Relaxed structures: P63/mmc TaS2(0001) on Fm-3m ThGe(100)

15 cells of TaS2(0001) on 8 of ThGe(100), with [25-70] along [001]; the film is strained by +3.4% and −0.5% in the plane and −1.1% along its normal. The learned potential PET-MAD placed the film on the substrate, for up to three pairs of terminations. DFT then relaxed up to 6 Å on each side of the interface, with the rest of the substrate held and the rest of the film rigid, and the same atoms of each slab alone.

The interface (32 Ge, 60 S, 30 Ta and 32 Th atoms), relaxed in r2SCAN+rVV10:
154
Lattice="8.5902 8.5902 0 -8.5902 8.5902 0 0 0 34.56" pbc="T T F"
Ge -4.288 4.295 6.841
Ge 0.007 4.295 6.841
Ge -8.583 8.59 6.841
Ge -4.288 8.59 6.841
Ge 0.007 8.59 6.841
Ge 4.302 8.59 6.841
Ge -4.288 12.885 6.841
Ge 0.007 12.885 6.841
Th -2.142 2.148 7.009
Th -6.438 6.444 7.009
Th -2.142 6.444 7.009
Th 2.153 6.444 7.009
Th -6.438 10.739 7.009
Th -2.142 10.739 7.009
Th 2.153 10.739 7.009
Th -2.142 15.034 7.009
Ge -2.15 2.153 9.941
Ge 2.146 2.153 9.941
Ge -6.445 6.448 9.941
Ge -2.15 6.448 9.941
Ge 2.146 6.448 9.941
Ge 6.441 6.448 9.941
Ge -2.15 10.743 9.941
Ge 2.146 10.743 9.941
Th 0.002 0.004 9.959
Th -4.293 4.299 9.959
Th 0.002 4.299 9.959
Th 4.297 4.299 9.959
Th -4.293 8.595 9.959
Th 0.002 8.595 9.959
Th 4.297 8.595 9.959
Th 0.002 12.89 9.959
Th -2.15 2.151 12.938
Th -2.151 6.437 12.932
Th 2.159 6.42 12.923
Th -6.431 6.474 12.923
Th 6.44 6.457 12.932
Th -6.431 10.742 12.93
Th -2.14 10.742 12.939
Ge 0.001 0.016 12.989
Ge 0.001 4.287 12.99
Ge -4.275 8.604 13.004
Ge 0.029 8.585 12.96
Ge 4.272 8.59 12.99
Th 2.159 10.742 12.989
Ge -4.276 12.879 13.005
Ge 0.03 12.899 12.961
Ge 4.272 12.894 12.991
Ge 2.187 6.265 15.846
Ge -2.152 6.39 15.825
Ge 6.434 6.503 15.825
Ge -6.404 6.631 15.844
Ge -6.376 10.739 15.806
Ge -1.912 10.743 15.829
Ge 6.284 10.743 15.816
Th 0.019 8.4 15.988
Th 0.02 13.086 15.992
Th -4.354 4.359 16.113
Th 4.236 8.537 16.111
Ge 2.06 10.743 16.076
Th 0.013 0.14 16.224
Th 0.016 4.162 16.224
Th -4.19 8.684 16.26
Th -4.192 12.797 16.26
S -0.425 2.148 18.506
S 2.415 3.914 18.492
S 2.432 7.36 18.499
S -6.175 8.971 18.491
S -3.369 10.737 18.498
S 2.438 10.737 18.53
S 2.432 14.114 18.498
S -3.213 3.856 18.615
S -0.439 5.643 18.594
S 5.281 5.601 18.597
S -3.311 7.284 18.596
S 5.378 9.028 18.615
S -0.469 9.071 18.639
S -0.469 12.403 18.639
S -0.438 15.831 18.592
Ta 0.518 3.879 20.098
Ta 3.352 5.609 20.111
Ta -5.239 7.275 20.11
Ta 0.529 7.341 20.134
Ta -8.072 9.005 20.097
Ta -2.417 9.026 20.133
Ta 3.405 9.012 20.098
Ta -5.271 10.737 20.087
Ta -2.416 12.448 20.133
Ta 3.405 12.463 20.099
Ta 0.529 14.134 20.133
Ta -2.351 5.591 20.167
Ta 6.241 7.294 20.167
Ta 0.518 10.737 20.174
Ta 6.28 10.737 20.17
S -0.374 2.147 21.63
S 2.427 3.874 21.607
S -0.402 5.602 21.642
S 2.45 7.324 21.63
S -6.164 9.011 21.607
S -3.36 10.737 21.621
S 2.475 10.737 21.607
S 2.449 14.15 21.63
S -0.401 15.873 21.642
S -3.278 3.862 21.66
S 5.269 5.575 21.654
S -3.322 7.309 21.653
S -0.465 9.027 21.654
S 5.312 9.021 21.66
S -0.464 12.447 21.654
S 1.503 2.149 24.612
S -1.36 3.867 24.612
S -4.224 5.585 24.612
S 1.503 5.585 24.612
S -7.087 7.303 24.612
S -1.36 7.303 24.612
S 4.366 7.303 24.612
S -4.224 9.021 24.612
S 1.503 9.021 24.612
S 7.23 9.021 24.612
S -1.36 10.739 24.612
S 4.366 10.739 24.612
S -4.224 12.457 24.612
S 1.503 12.457 24.612
S -1.36 14.175 24.612
Ta 0.561 3.865 26.14
Ta -2.302 5.584 26.14
Ta 3.425 5.584 26.14
Ta -5.165 7.302 26.14
Ta 0.561 7.302 26.14
Ta 6.288 7.302 26.14
Ta -8.029 9.02 26.14
Ta -2.302 9.02 26.14
Ta 3.425 9.02 26.14
Ta -5.165 10.738 26.14
Ta 0.561 10.738 26.14
Ta 6.288 10.738 26.14
Ta -2.302 12.456 26.14
Ta 3.425 12.456 26.14
Ta 0.561 14.174 26.14
S 1.5 2.149 27.685
S -1.363 3.867 27.685
S -4.227 5.585 27.685
S 1.5 5.585 27.685
S -7.09 7.303 27.685
S -1.363 7.303 27.685
S 4.364 7.303 27.685
S -4.227 9.021 27.685
S 1.5 9.021 27.685
S 7.227 9.021 27.685
S -1.363 10.739 27.685
S 4.364 10.739 27.685
S -4.227 12.457 27.685
S 1.5 12.457 27.685
S -1.363 14.175 27.685

The strained slab of P63/mmc TaS2(0001) alone (60 S and 30 Ta atoms), relaxed in r2SCAN+rVV10:
90
Lattice="8.5902 8.5902 0 -8.5902 8.5902 0 0 0 22.4" pbc="T T F"
S -0.424 2.15 6.63
S -3.287 3.868 6.63
S 2.44 3.868 6.63
S -0.424 5.586 6.63
S 5.303 5.586 6.63
S -3.287 7.304 6.63
S 2.44 7.304 6.63
S -6.15 9.022 6.63
S -0.424 9.022 6.63
S 5.303 9.022 6.63
S -3.287 10.74 6.63
S 2.44 10.74 6.63
S -0.424 12.458 6.63
S 2.44 14.176 6.63
S -0.424 15.894 6.63
Ta 0.517 3.868 8.173
Ta -2.347 5.586 8.173
Ta 3.38 5.586 8.173
Ta -5.21 7.304 8.173
Ta 0.517 7.304 8.173
Ta 6.244 7.304 8.173
Ta -8.073 9.022 8.173
Ta -2.347 9.022 8.173
Ta 3.38 9.022 8.173
Ta -5.21 10.74 8.173
Ta 0.517 10.74 8.173
Ta 6.243 10.74 8.173
Ta -2.347 12.458 8.173
Ta 3.38 12.458 8.173
Ta 0.517 14.176 8.173
S -0.421 2.15 9.709
S -3.285 3.868 9.709
S 2.442 3.868 9.709
S -0.421 5.586 9.709
S 5.306 5.586 9.709
S -3.285 7.304 9.709
S 2.442 7.304 9.709
S -6.148 9.022 9.709
S -0.421 9.022 9.709
S 5.306 9.022 9.709
S -3.285 10.74 9.709
S 2.442 10.74 9.709
S -0.421 12.458 9.709
S 2.442 14.176 9.709
S -0.421 15.894 9.709
S 1.542 2.157 12.68
S -1.322 3.875 12.68
S -4.185 5.593 12.68
S 1.542 5.593 12.68
S -7.048 7.311 12.68
S -1.322 7.311 12.68
S 4.405 7.311 12.68
S -4.185 9.029 12.68
S 1.542 9.029 12.68
S 7.269 9.029 12.68
S -1.322 10.747 12.68
S 4.405 10.747 12.68
S -4.185 12.465 12.68
S 1.542 12.465 12.68
S -1.322 14.183 12.68
Ta 0.6 3.873 14.208
Ta -2.263 5.591 14.208
Ta 3.464 5.591 14.208
Ta -5.127 7.309 14.208
Ta 0.6 7.309 14.208
Ta 6.327 7.309 14.208
Ta -7.99 9.027 14.208
Ta -2.263 9.027 14.208
Ta 3.464 9.027 14.208
Ta -5.127 10.745 14.208
Ta 0.6 10.745 14.208
Ta 6.327 10.745 14.208
Ta -2.263 12.463 14.208
Ta 3.464 12.463 14.208
Ta 0.6 14.181 14.208
S 1.539 2.156 15.754
S -1.324 3.874 15.754
S -4.188 5.592 15.754
S 1.539 5.592 15.754
S -7.051 7.31 15.754
S -1.325 7.31 15.754
S 4.402 7.31 15.754
S -4.188 9.028 15.754
S 1.539 9.028 15.754
S 7.266 9.028 15.754
S -1.325 10.746 15.754
S 4.402 10.746 15.754
S -4.188 12.464 15.754
S 1.539 12.464 15.754
S -1.325 14.183 15.754
